Relaxed structures: P-3m1 ZrS2(0001) on C2/c GdNbO4(22-1)

4 cells of ZrS2(0001) on 1 of GdNbO4(22-1), with [1-100] along [1-10]; the film is strained by +4.7% and +2.0% in the plane and −1.8% along its normal. The learned potential PET-MAD placed the film on the substrate, for up to three pairs of terminations. DFT then relaxed up to 6 Å on each side of the interface, with the rest of the substrate held and the rest of the film rigid, and the same atoms of each slab alone.

The interface (14 Gd, 14 Nb, 56 O, 32 S and 16 Zr atoms), relaxed in r2SCAN+rVV10:
132
Lattice="6.5494 0 0 -0.1828 7.6376 0 0 0 56" pbc="T T F"
O 4.009 3.936 6.837
O 0.141 4.342 7.928
O 2.437 6.435 7.863
O 0.043 0.102 8.081
Nb 4.346 4.041 8.521
Nb 0.757 6.059 8.483
Gd 4.332 0.118 8.697
Gd 0.855 2.279 8.713
O 5.142 2.295 8.975
O 4.9 5.814 9.247
O 2.621 3.638 9.26
O 2.355 0.738 9.766
O 0.919 5.771 10.32
O 0.547 2.625 10.829
O 4.823 0.483 10.874
O 4.577 3.975 11.196
Nb 5.354 2.271 11.426
Gd 2.235 4.182 11.482
Nb 2.492 0.352 11.607
Gd 5.526 6.049 11.562
O 3.127 6.286 11.949
O 0.774 0.06 12.225
O 3.079 2.086 12.185
O 0.312 4.548 12.772
O 5.591 1.981 13.22
O 2.814 4.435 13.818
O 5.119 6.495 13.787
O 2.768 0.254 14.044
Nb 3.39 6.18 14.375
Gd 0.387 0.455 14.462
Gd 3.689 2.366 14.509
Nb 0.503 4.279 14.596
O 1.308 2.567 14.927
O 5.324 3.963 15.184
O 1.079 6.023 15.153
O 5.034 0.84 15.751
O 3.581 5.91 16.199
O 0.987 0.727 16.797
O 3.292 2.788 16.766
O 0.758 4.184 17.023
Nb 1.563 2.472 17.354
Gd 4.927 4.385 17.441
Gd 1.679 6.296 17.487
Nb 5.226 0.571 17.574
O 5.847 6.497 17.905
O 5.802 2.316 18.131
O 3.497 0.255 18.163
O 3.024 4.77 18.729
O 1.754 2.202 19.177
O 1.282 6.717 19.744
O 5.526 4.657 19.776
O 5.481 0.476 20.002
Nb 6.102 6.402 20.333
Gd 3.1 0.677 20.419
Gd 6.401 2.588 20.466
Nb 3.216 4.5 20.553
O 4.02 2.789 20.884
O 1.487 4.185 21.141
O 3.792 6.245 21.11
O 1.197 1.062 21.708
O 6.294 6.132 22.156
O 6.011 2.931 22.743
O 3.693 0.968 22.777
O 3.473 4.387 22.97
Nb 4.286 2.694 23.385
Gd 1.086 4.591 23.368
Nb 1.402 0.813 23.53
Gd 4.382 6.52 23.454
O 2.004 6.724 23.868
O 1.977 2.543 24.102
O 6.234 0.457 24.169
O 5.655 4.884 24.554
O 4.4 2.324 25.217
O 1.773 4.821 25.612
O 3.977 7.041 25.729
O 1.686 0.729 25.96
Nb 2.22 6.592 26.228
Gd 5.932 0.795 26.395
Gd 2.478 2.898 26.442
Nb 5.848 4.626 26.383
O 0.166 2.946 26.647
O 0.044 6.337 26.788
O 4.158 4.412 26.985
O 2.465 6.559 28.044
S 1.244 4.254 29.233
S 1.212 0.935 29.264
S 4.614 2.45 29.306
S 4.868 6.418 29.315
Zr 2.387 6.432 30.044
Zr 2.483 2.554 30.8
Zr 5.714 4.492 30.758
Zr 5.792 0.624 30.899
S 3.485 0.53 31.947
S 3.456 4.606 31.879
S 0.381 6.359 31.959
S 0.263 2.604 32.178
S 1.413 0.677 35.038
S 4.642 2.587 35.038
S 1.321 4.496 35.038
S 4.55 6.405 35.038
Zr 5.777 0.687 36.427
Zr 2.457 2.597 36.427
Zr 5.686 4.506 36.427
Zr 2.366 6.415 36.427
S 3.588 0.696 37.814
S 0.268 2.606 37.814
S 3.497 4.515 37.814
S 0.176 6.424 37.814
S 1.413 0.677 40.788
S 4.642 2.587 40.788
S 1.321 4.496 40.788
S 4.55 6.405 40.788
Zr 5.777 0.687 42.176
Zr 2.457 2.597 42.176
Zr 5.686 4.506 42.176
Zr 2.366 6.415 42.176
S 3.588 0.696 43.563
S 0.268 2.606 43.563
S 3.497 4.515 43.563
S 0.176 6.424 43.563
S 1.403 0.709 46.497
S 4.632 2.619 46.497
S 1.312 4.528 46.497
S 4.541 6.437 46.497
Zr 5.765 0.711 47.879
Zr 2.445 2.62 47.879
Zr 5.674 4.529 47.879
Zr 2.353 6.439 47.879
S 3.576 0.726 49.262
S 0.255 2.635 49.262
S 3.484 4.545 49.262
S 0.164 6.454 49.262

The strained slab of P-3m1 ZrS2(0001) alone (32 S and 16 Zr atoms), relaxed in r2SCAN+rVV10:
48
Lattice="6.5494 0 0 -0.1828 7.6376 0 0 0 33.6" pbc="T T F"
S 1.435 0.614 6.848
S 4.66 2.523 6.845
S 1.342 4.432 6.843
S 4.572 6.343 6.844
Zr 5.795 0.624 8.225
Zr 2.475 2.531 8.231
Zr 5.707 4.438 8.228
Zr 2.384 6.347 8.225
S 3.609 0.638 9.608
S 0.288 2.543 9.612
S 3.518 4.457 9.608
S 0.201 6.364 9.611
S 1.423 0.639 12.533
S 4.652 2.549 12.533
S 1.331 4.458 12.533
S 4.56 6.368 12.533
Zr 5.788 0.649 13.921
Zr 2.467 2.559 13.921
Zr 5.696 4.468 13.921
Zr 2.376 6.378 13.921
S 3.598 0.658 15.309
S 0.278 2.568 15.309
S 3.507 4.477 15.309
S 0.186 6.387 15.309
S 1.423 0.639 18.282
S 4.652 2.549 18.282
S 1.331 4.458 18.282
S 4.56 6.368 18.282
Zr 5.788 0.649 19.671
Zr 2.467 2.559 19.671
Zr 5.696 4.468 19.671
Zr 2.376 6.378 19.671
S 3.598 0.658 21.058
S 0.278 2.568 21.058
S 3.507 4.477 21.058
S 0.186 6.387 21.058
S 1.413 0.671 23.992
S 4.642 2.581 23.992
S 1.322 4.49 23.992
S 4.551 6.4 23.992
Zr 5.775 0.673 25.373
Zr 2.455 2.582 25.373
Zr 5.684 4.492 25.373
Zr 2.364 6.401 25.373
S 3.586 0.688 26.756
S 0.266 2.598 26.756
S 3.494 4.507 26.756
S 0.174 6.416 26.756
